Relaxed crystal structures

SrCu7W8O32 (C2), relaxed in r2SCAN+U:
{"group": "C2", "cell": {"a": 10.12, "b": 11.273, "c": 9.502, "beta": 91.11}, "sites": [["Sr", "2a", 0, 0.0959, 0], ["Cu", "2a", 0, 0.5742, 0], ["Cu", "2b", 0, 0.0832, 0.5], ["Cu", "2b", 0, 0.5822, 0.5], ["Cu", "4c", 0.2375, 0.4067, -0.0012], ["Cu", "4c", 0.2489, 0.4202, 0.5053], ["W", "4c", 0.0142, 0.3388, 0.2572], ["W", "4c", 0.0163, 0.8398, 0.2512], ["W", "4c", 0.2711, 0.1608, 0.2604], ["W", "4c", 0.256, 0.6558, 0.2549], ["O", "4c", 0.3335, 0.0652, 0.1308], ["O", "4c", 0.3097, 0.5494, 0.1307], ["O", "4c", 0.3047, 0.0561, 0.6168], ["O", "4c", 0.3023, 0.5568, 0.6227], ["O", "4c", 0.0795, 0.4329, 0.1154], ["O", "4c", 0.1027, 0.9209, 0.1178], ["O", "4c", 0.0509, 0.4486, 0.6293], ["O", "4c", 0.0428, 0.9508, 0.6327], ["O", "4c", 0.1192, 0.2082, 0.1602], ["O", "4c", 0.0985, 0.6874, 0.1493], ["O", "4c", 0.076, 0.1956, 0.6429], ["O", "4c", 0.0731, 0.7005, 0.631], ["O", "4c", 0.3587, 0.3048, 0.1544], ["O", "4c", 0.3589, 0.7945, 0.1428], ["O", "4c", 0.3258, 0.301, 0.6387], ["O", "4c", 0.3298, 0.8103, 0.6279]]}

KCu7W8O32 (C2), relaxed in r2SCAN+U:
{"group": "C2", "cell": {"a": 10.051, "b": 11.369, "c": 9.447, "beta": 90.95}, "sites": [["K", "2a", 0, 0, 0], ["Cu", "2a", 0, 0.5024, 0], ["Cu", "2b", 0, 0.0089, 0.5], ["Cu", "2b", 0, 0.5101, 0.5], ["Cu", "4c", 0.2361, 0.684, 0.0037], ["Cu", "4c", 0.2465, 0.6697, 0.4976], ["W", "4c", 0.0139, 0.7567, 0.7421], ["W", "4c", 0.0191, 0.2482, 0.7423], ["W", "4c", 0.2281, 0.4291, 0.2567], ["W", "4c", 0.2449, 0.9347, 0.2584], ["O", "4c", 0.0515, 0.1392, 0.373], ["O", "4c", 0.0524, 0.6457, 0.3736], ["O", "4c", 0.0734, 0.3926, 0.3703], ["O", "4c", 0.0785, 0.8987, 0.3606], ["O", "4c", 0.0811, 0.6661, 0.8832], ["O", "4c", 0.1046, 0.3986, 0.8462], ["O", "4c", 0.1095, 0.1693, 0.8756], ["O", "4c", 0.1218, 0.8862, 0.8384], ["O", "4c", 0.1353, 0.287, 0.1582], ["O", "4c", 0.1445, 0.7976, 0.1498], ["O", "4c", 0.1522, 0.5197, 0.1215], ["O", "4c", 0.1696, 0.2878, 0.6302], ["O", "4c", 0.1713, 0.7824, 0.6283], ["O", "4c", 0.174, 0.5271, 0.6044], ["O", "4c", 0.1964, 0.0477, 0.1436], ["O", "4c", 0.2017, 0.0371, 0.6267]]}

Cu7HgW8O32 (C2), relaxed in r2SCAN+U:
{"group": "C2", "cell": {"a": 10.049, "b": 11.317, "c": 9.448, "beta": 90.55}, "sites": [["Hg", "2a", 0, 0.0914, 0], ["Cu", "2a", 0, 0.589, 0], ["Cu", "2b", 0, 0.0821, 0.5], ["Cu", "2b", 0, 0.5818, 0.5], ["Cu", "4c", 0.2406, 0.4093, -0.0023], ["Cu", "4c", 0.2492, 0.4167, 0.5021], ["W", "4c", 0.0146, 0.3384, 0.2542], ["W", "4c", 0.0167, 0.8404, 0.2527], ["W", "4c", 0.2711, 0.1607, 0.2561], ["W", "4c", 0.2598, 0.6569, 0.2574], ["O", "4c", 0.348, 0.0726, 0.1208], ["O", "4c", 0.3183, 0.5554, 0.1266], ["O", "4c", 0.3027, 0.0532, 0.6183], ["O", "4c", 0.2954, 0.551, 0.6302], ["O", "4c", 0.0876, 0.4281, 0.1174], ["O", "4c", 0.1039, 0.9246, 0.1204], ["O", "4c", 0.048, 0.4473, 0.6284], ["O", "4c", 0.0446, 0.9504, 0.6299], ["O", "4c", 0.1149, 0.1998, 0.1547], ["O", "4c", 0.1031, 0.6919, 0.1537], ["O", "4c", 0.0754, 0.1949, 0.6394], ["O", "4c", 0.0744, 0.6999, 0.632], ["O", "4c", 0.3602, 0.3067, 0.1525], ["O", "4c", 0.3571, 0.7998, 0.1479], ["O", "4c", 0.326, 0.3005, 0.6341], ["O", "4c", 0.326, 0.8033, 0.6336]]}

PbCu7W8O32 (C2), relaxed in r2SCAN+U:
{"group": "C2", "cell": {"a": 10.112, "b": 11.324, "c": 9.53, "beta": 90.18}, "sites": [["Pb", "2a", 0, 0.0949, 0], ["Cu", "2a", 0, 0.5913, 0], ["Cu", "2b", 0, 0.0823, 0.5], ["Cu", "2b", 0, 0.5821, 0.5], ["Cu", "4c", 0.235, 0.4075, -0.0037], ["Cu", "4c", 0.2482, 0.4185, 0.5042], ["W", "4c", 0.0169, 0.3376, 0.2571], ["W", "4c", 0.02, 0.8409, 0.2537], ["W", "4c", 0.2761, 0.1625, 0.2584], ["W", "4c", 0.2589, 0.6563, 0.26], ["O", "4c", 0.3502, 0.0741, 0.1221], ["O", "4c", 0.3086, 0.5498, 0.1332], ["O", "4c", 0.3035, 0.0561, 0.6122], ["O", "4c", 0.2932, 0.5525, 0.6312], ["O", "4c", 0.0844, 0.4272, 0.1178], ["O", "4c", 0.1091, 0.9227, 0.1212], ["O", "4c", 0.047, 0.4473, 0.6285], ["O", "4c", 0.041, 0.952, 0.6309], ["O", "4c", 0.1233, 0.2044, 0.1595], ["O", "4c", 0.1042, 0.6914, 0.1565], ["O", "4c", 0.0735, 0.1936, 0.6411], ["O", "4c", 0.0719, 0.7015, 0.6302], ["O", "4c", 0.3651, 0.3076, 0.155], ["O", "4c", 0.3613, 0.7949, 0.147], ["O", "4c", 0.3245, 0.3014, 0.634], ["O", "4c", 0.325, 0.8065, 0.6307]]}

PbCu7W8O32 (C2), relaxed in HSE06:
{"group": "C2", "cell": {"a": 10.132, "b": 11.323, "c": 9.591, "beta": 90.63}, "sites": [["Pb", "2a", 0, 0.0945, 0], ["Cu", "2a", 0, 0.6031, 0], ["Cu", "2b", 0, 0.083, 0.5], ["Cu", "2b", 0, 0.5829, 0.5], ["Cu", "4c", 0.2328, 0.4076, -0.0067], ["Cu", "4c", 0.2459, 0.417, 0.5053], ["W", "4c", 0.0199, 0.3368, 0.2558], ["W", "4c", 0.0236, 0.8409, 0.2535], ["W", "4c", 0.2793, 0.1639, 0.2583], ["W", "4c", 0.2619, 0.6563, 0.2605], ["O", "4c", 0.3531, 0.0794, 0.1213], ["O", "4c", 0.3087, 0.5522, 0.1328], ["O", "4c", 0.2965, 0.0555, 0.6137], ["O", "4c", 0.2828, 0.5512, 0.6345], ["O", "4c", 0.0869, 0.4237, 0.1183], ["O", "4c", 0.1116, 0.9211, 0.1217], ["O", "4c", 0.0391, 0.4467, 0.6304], ["O", "4c", 0.0315, 0.9531, 0.6329], ["O", "4c", 0.1245, 0.2023, 0.1618], ["O", "4c", 0.106, 0.6912, 0.1586], ["O", "4c", 0.071, 0.1933, 0.6421], ["O", "4c", 0.0687, 0.7023, 0.6306], ["O", "4c", 0.3684, 0.3094, 0.1576], ["O", "4c", 0.3631, 0.7957, 0.1485], ["O", "4c", 0.3209, 0.3004, 0.635], ["O", "4c", 0.3219, 0.8054, 0.6318]]}

AcCu7W8O32 (C2), relaxed in r2SCAN+U:
{"group": "C2", "cell": {"a": 10.142, "b": 11.342, "c": 9.665, "beta": 89.65}, "sites": [["Ac", "2a", 0, 0.1023, 0], ["Cu", "2a", 0, 0.588, 0], ["Cu", "2b", 0, 0.0816, 0.5], ["Cu", "2b", 0, 0.5814, 0.5], ["Cu", "4c", 0.231, 0.4045, -0.005], ["Cu", "4c", 0.2482, 0.4194, 0.5047], ["W", "4c", 0.0203, 0.3382, 0.2616], ["W", "4c", 0.0229, 0.8412, 0.2541], ["W", "4c", 0.2812, 0.1625, 0.2613], ["W", "4c", 0.26, 0.6571, 0.2653], ["O", "4c", 0.3519, 0.0744, 0.1249], ["O", "4c", 0.3121, 0.5497, 0.1411], ["O", "4c", 0.304, 0.0566, 0.6095], ["O", "4c", 0.2914, 0.5537, 0.6304], ["O", "4c", 0.0826, 0.4277, 0.1227], ["O", "4c", 0.1083, 0.9257, 0.1224], ["O", "4c", 0.0484, 0.4458, 0.6258], ["O", "4c", 0.0387, 0.9506, 0.6298], ["O", "4c", 0.1286, 0.205, 0.1634], ["O", "4c", 0.1086, 0.6927, 0.1604], ["O", "4c", 0.0729, 0.1932, 0.638], ["O", "4c", 0.0696, 0.7009, 0.629], ["O", "4c", 0.3696, 0.3071, 0.1588], ["O", "4c", 0.3704, 0.7877, 0.1476], ["O", "4c", 0.321, 0.3033, 0.6348], ["O", "4c", 0.3228, 0.8074, 0.6299]]}

PbCu7W8O32 (P1), relaxed in r2SCAN+U:
{"group": "P1", "cell": {"a": 7.82, "b": 7.586, "c": 9.695, "alpha": 93.97, "beta": 81.61, "gamma": 100.52}, "sites": [["Pb", "1a", 0.8728, 0.0846, -0.0116], ["Cu", "1a", 0.4257, 0.5822, 0.0066], ["Cu", "1a", 0.9171, 0.0809, 0.5], ["Cu", "1a", 0.4101, 0.5713, 0.4979], ["Cu", "1a", 0.8304, 0.6457, 1.0024], ["Cu", "1a", 0.3224, 0.179, 0.9887], ["Cu", "1a", 0.8297, 0.6797, 0.4981], ["Cu", "1a", 0.3245, 0.1669, 0.4989], ["W", "1a", 0.6749, 0.3372, 0.2543], ["W", "1a", 0.1708, 0.8457, 0.2406], ["W", "1a", 0.6606, 0.3388, 0.735], ["W", "1a", 0.1555, 0.8316, 0.7346], ["W", "1a", 0.0858, 0.4142, 0.7499], ["W", "1a", 0.5652, 0.9048, 0.7491], ["W", "1a", 0.0949, 0.4199, 0.2657], ["W", "1a", 0.5851, 0.9039, 0.2689], ["O", "1a", 0.6629, 0.4963, 0.1323], ["O", "1a", 0.1728, 0.0175, 0.1241], ["O", "1a", 0.6675, 0.5218, 0.6293], ["O", "1a", 0.1502, 0.0081, 0.6237], ["O", "1a", 0.1238, 0.2471, 0.853], ["O", "1a", 0.576, 0.7442, 0.8699], ["O", "1a", 0.09, 0.2428, 0.3775], ["O", "1a", 0.5787, 0.731, 0.3856], ["O", "1a", 0.914, 0.3061, 0.16], ["O", "1a", 0.405, 0.7828, 0.148], ["O", "1a", 0.8937, 0.2763, 0.6445], ["O", "1a", 0.3924, 0.7789, 0.6372], ["O", "1a", 0.8492, 0.4511, 0.8584], ["O", "1a", 0.3353, 0.969, 0.8466], ["O", "1a", 0.8526, 0.4767, 0.3666], ["O", "1a", 0.3517, 0.9705, 0.357], ["O", "1a", 0.4849, 0.3727, 0.8818], ["O", "1a", 0.9736, 0.8249, 0.875], ["O", "1a", 0.4854, 0.3549, 0.3868], ["O", "1a", 0.9867, 0.8691, 0.3809], ["O", "1a", 0.2742, 0.3907, 0.1212], ["O", "1a", 0.7545, 0.8389, 0.1361], ["O", "1a", 0.2621, 0.3851, 0.6042], ["O", "1a", 0.7576, 0.8922, 0.615], ["O", "1a", 0.6643, 0.1057, 0.846], ["O", "1a", 0.1962, 0.6051, 0.8447], ["O", "1a", 0.7066, 0.0974, 0.36], ["O", "1a", 0.2014, 0.6151, 0.3594], ["O", "1a", 0.0641, 0.6497, 0.1482], ["O", "1a", 0.5848, 0.1369, 0.1491], ["O", "1a", 0.053, 0.6385, 0.6343], ["O", "1a", 0.5436, 0.1548, 0.6373]]}

PbCu7W8O32 (C2), relaxed in r2SCAN+U:
{"group": "C2", "cell": {"a": 9.849, "b": 11.74, "c": 9.504, "beta": 86.45}, "sites": [["Pb", "2a", 0, 0.0932, 0], ["Cu", "2a", 0, 0.5892, 0], ["Cu", "2b", 0, 0.0882, 0.5], ["Cu", "2b", 0, 0.5885, 0.5], ["Cu", "4c", 0.236, 0.4037, -0.002], ["Cu", "4c", 0.2528, 0.419, 0.4989], ["W", "4c", 0.001, 0.3361, 0.2578], ["W", "4c", 0.0047, 0.8389, 0.2555], ["W", "4c", 0.2598, 0.1654, 0.2571], ["W", "4c", 0.2446, 0.6594, 0.2557], ["O", "4c", 0.34, 0.0723, 0.1266], ["O", "4c", 0.2995, 0.5477, 0.1389], ["O", "4c", 0.3359, 0.0693, 0.6087], ["O", "4c", 0.333, 0.5727, 0.6182], ["O", "4c", 0.0746, 0.428, 0.1209], ["O", "4c", 0.1, 0.9238, 0.1253], ["O", "4c", 0.09, 0.4315, 0.622], ["O", "4c", 0.0805, 0.9359, 0.6198], ["O", "4c", 0.1127, 0.2074, 0.1529], ["O", "4c", 0.0952, 0.6958, 0.1487], ["O", "4c", 0.0923, 0.1927, 0.6491], ["O", "4c", 0.0912, 0.701, 0.636], ["O", "4c", 0.353, 0.304, 0.1515], ["O", "4c", 0.3509, 0.7919, 0.1405], ["O", "4c", 0.3453, 0.3017, 0.638], ["O", "4c", 0.3465, 0.8091, 0.6359]]}

CaCu6HgW8O32 (C2), relaxed in r2SCAN+U:
{"group": "C2", "cell": {"a": 10.095, "b": 11.326, "c": 9.599, "beta": 90.49}, "sites": [["Hg", "2a", 0, 0.0951, 0], ["Ca", "2a", 0, 0.5944, 0], ["Cu", "2b", 0, 0.0811, 0.5], ["Cu", "2b", 0, 0.5811, 0.5], ["Cu", "4c", 0.249, 0.405, -0.0001], ["Cu", "4c", 0.2505, 0.4175, 0.4996], ["W", "4c", 0.0165, 0.34, 0.2546], ["W", "4c", 0.0172, 0.8385, 0.2551], ["W", "4c", 0.2657, 0.1576, 0.2634], ["W", "4c", 0.2659, 0.6581, 0.2636], ["O", "4c", 0.3237, 0.0585, 0.1346], ["O", "4c", 0.3243, 0.5585, 0.133], ["O", "4c", 0.3018, 0.0538, 0.6184], ["O", "4c", 0.3032, 0.5546, 0.6177], ["O", "4c", 0.0942, 0.4259, 0.1185], ["O", "4c", 0.0981, 0.9222, 0.1201], ["O", "4c", 0.0459, 0.4491, 0.6296], ["O", "4c", 0.0454, 0.9484, 0.6301], ["O", "4c", 0.1115, 0.1984, 0.1611], ["O", "4c", 0.1115, 0.6961, 0.1626], ["O", "4c", 0.074, 0.1975, 0.6345], ["O", "4c", 0.0746, 0.697, 0.6339], ["O", "4c", 0.3629, 0.2984, 0.1504], ["O", "4c", 0.3607, 0.8007, 0.1524], ["O", "4c", 0.3256, 0.3037, 0.6312], ["O", "4c", 0.326, 0.805, 0.6335]]}

PbCu6MnW8O32 (C2), relaxed in r2SCAN+U:
{"group": "C2", "cell": {"a": 10.121, "b": 11.326, "c": 9.575, "beta": 90.49}, "sites": [["Pb", "2a", 0, 0.0949, 0], ["Mn", "2a", 0, 0.59, 0], ["Cu", "2b", 0, 0.0818, 0.5], ["Cu", "2b", 0, 0.5816, 0.5], ["Cu", "4c", 0.2385, 0.4046, -0.0022], ["Cu", "4c", 0.2487, 0.4187, 0.5035], ["W", "4c", 0.0161, 0.3385, 0.257], ["W", "4c", 0.0185, 0.8396, 0.2542], ["W", "4c", 0.2722, 0.1607, 0.2622], ["W", "4c", 0.2597, 0.6564, 0.2613], ["O", "4c", 0.3379, 0.0674, 0.1296], ["O", "4c", 0.31, 0.5505, 0.1348], ["O", "4c", 0.3043, 0.0561, 0.6133], ["O", "4c", 0.299, 0.5545, 0.6242], ["O", "4c", 0.0849, 0.4274, 0.1174], ["O", "4c", 0.1057, 0.9204, 0.1204], ["O", "4c", 0.0479, 0.448, 0.629], ["O", "4c", 0.0421, 0.9508, 0.6314], ["O", "4c", 0.1202, 0.2044, 0.162], ["O", "4c", 0.1042, 0.6912, 0.1575], ["O", "4c", 0.0741, 0.1945, 0.6401], ["O", "4c", 0.0725, 0.7002, 0.6307], ["O", "4c", 0.3633, 0.3043, 0.1547], ["O", "4c", 0.3607, 0.7954, 0.1477], ["O", "4c", 0.325, 0.3018, 0.6342], ["O", "4c", 0.3268, 0.8076, 0.6299]]}

PbCu6MnW8O32 (P1), relaxed in r2SCAN+U:
{"group": "P1", "cell": {"a": 7.782, "b": 7.609, "c": 9.677, "alpha": 93.21, "beta": 82.86, "gamma": 100.21}, "sites": [["Pb", "1a", 0.8825, 0.0845, -0.0056], ["Mn", "1a", 0.3889, 0.5877, -0.0061], ["Cu", "1a", 0.9151, 0.0805, 0.4995], ["Cu", "1a", 0.4088, 0.5729, 0.4976], ["Cu", "1a", 0.8257, 0.6457, 1.0008], ["Cu", "1a", 0.3299, 0.1703, 0.9946], ["Cu", "1a", 0.8266, 0.6764, 0.4978], ["Cu", "1a", 0.3262, 0.1672, 0.5007], ["W", "1a", 0.6684, 0.3397, 0.2518], ["W", "1a", 0.1694, 0.8463, 0.2464], ["W", "1a", 0.6598, 0.3366, 0.7374], ["W", "1a", 0.1604, 0.8322, 0.7388], ["W", "1a", 0.0859, 0.4116, 0.7467], ["W", "1a", 0.5747, 0.9065, 0.7454], ["W", "1a", 0.0908, 0.419, 0.2675], ["W", "1a", 0.5852, 0.905, 0.2683], ["O", "1a", 0.6521, 0.4986, 0.1284], ["O", "1a", 0.169, 0.0156, 0.1262], ["O", "1a", 0.6646, 0.5187, 0.6292], ["O", "1a", 0.1526, 0.008, 0.6269], ["O", "1a", 0.1261, 0.2465, 0.8527], ["O", "1a", 0.5924, 0.7456, 0.8647], ["O", "1a", 0.0846, 0.2411, 0.3808], ["O", "1a", 0.5786, 0.7332, 0.3877], ["O", "1a", 0.9072, 0.3133, 0.1591], ["O", "1a", 0.4037, 0.7915, 0.1522], ["O", "1a", 0.8968, 0.2769, 0.6443], ["O", "1a", 0.395, 0.7788, 0.6393], ["O", "1a", 0.8509, 0.4516, 0.8574], ["O", "1a", 0.3425, 0.9636, 0.8506], ["O", "1a", 0.8483, 0.478, 0.3656], ["O", "1a", 0.3508, 0.9723, 0.3614], ["O", "1a", 0.4848, 0.3591, 0.8801], ["O", "1a", 0.9794, 0.8242, 0.8773], ["O", "1a", 0.4827, 0.3559, 0.3852], ["O", "1a", 0.985, 0.8664, 0.3821], ["O", "1a", 0.2622, 0.3777, 0.1266], ["O", "1a", 0.7536, 0.8388, 0.1382], ["O", "1a", 0.2638, 0.3858, 0.6052], ["O", "1a", 0.7631, 0.8913, 0.6117], ["O", "1a", 0.6772, 0.1042, 0.8438], ["O", "1a", 0.2035, 0.6003, 0.8487], ["O", "1a", 0.7069, 0.1005, 0.3575], ["O", "1a", 0.2026, 0.6129, 0.3615], ["O", "1a", 0.0683, 0.6504, 0.1483], ["O", "1a", 0.578, 0.1394, 0.1471], ["O", "1a", 0.0562, 0.639, 0.6386], ["O", "1a", 0.5464, 0.1516, 0.6364]]}

PbCu6MnW8O32 (P1), relaxed in r2SCAN+U:
{"group": "P1", "cell": {"a": 7.609, "b": 7.586, "c": 9.587, "alpha": 91.94, "beta": 88.77, "gamma": 96.33}, "sites": [["Pb", "1a", 0.8925, 0.0912, -0.0065], ["Cu", "1a", 0.4217, 0.5915, 0.0041], ["Cu", "1a", 0.9154, 0.0797, 0.5024], ["Cu", "1a", 0.4179, 0.5814, 0.4996], ["Cu", "1a", 0.8296, 0.6415, 0.9982], ["Mn", "1a", 0.3638, 0.1663, -0.0007], ["Cu", "1a", 0.8305, 0.6712, 0.5027], ["Cu", "1a", 0.3337, 0.1714, 0.4945], ["W", "1a", 0.689, 0.3507, 0.2605], ["W", "1a", 0.6417, 0.3322, 0.7383], ["W", "1a", 0.1774, 0.8537, 0.2523], ["W", "1a", 0.1318, 0.8219, 0.7417], ["W", "1a", 0.1229, 0.4298, 0.259], ["W", "1a", 0.5535, 0.8939, 0.743], ["W", "1a", 0.6055, 0.912, 0.2614], ["W", "1a", 0.0813, 0.4007, 0.7425], ["O", "1a", 0.2884, 0.411, 0.1212], ["O", "1a", 0.5713, 0.7384, 0.8763], ["O", "1a", 0.7624, 0.8499, 0.1312], ["O", "1a", 0.1326, 0.2456, 0.8652], ["O", "1a", 0.2445, 0.3614, 0.6115], ["O", "1a", 0.6423, 0.7517, 0.3857], ["O", "1a", 0.736, 0.8569, 0.6308], ["O", "1a", 0.1601, 0.2535, 0.3678], ["O", "1a", 0.6718, 0.5034, 0.1243], ["O", "1a", 0.4881, 0.379, 0.8786], ["O", "1a", 0.1696, 0.0185, 0.125], ["O", "1a", 0.9619, 0.8151, 0.877], ["O", "1a", 0.6027, 0.5024, 0.6245], ["O", "1a", 0.5102, 0.396, 0.3739], ["O", "1a", 0.0836, 0.9953, 0.633], ["O", "1a", 0.0072, 0.8996, 0.3751], ["O", "1a", 0.9295, 0.314, 0.1638], ["O", "1a", 0.6489, 0.096, 0.8466], ["O", "1a", 0.4157, 0.7888, 0.1529], ["O", "1a", 0.1955, 0.5934, 0.839], ["O", "1a", 0.874, 0.2692, 0.6431], ["O", "1a", 0.736, 0.1138, 0.362], ["O", "1a", 0.3675, 0.7762, 0.6302], ["O", "1a", 0.2317, 0.623, 0.3691], ["O", "1a", 0.0649, 0.6591, 0.1563], ["O", "1a", 0.3172, 0.9501, 0.8442], ["O", "1a", 0.5795, 0.149, 0.1502], ["O", "1a", 0.8405, 0.4442, 0.8524], ["O", "1a", 0.0189, 0.6288, 0.6301], ["O", "1a", 0.3756, 0.9741, 0.3615], ["O", "1a", 0.5137, 0.1402, 0.6314], ["O", "1a", 0.8746, 0.4776, 0.3718]]}
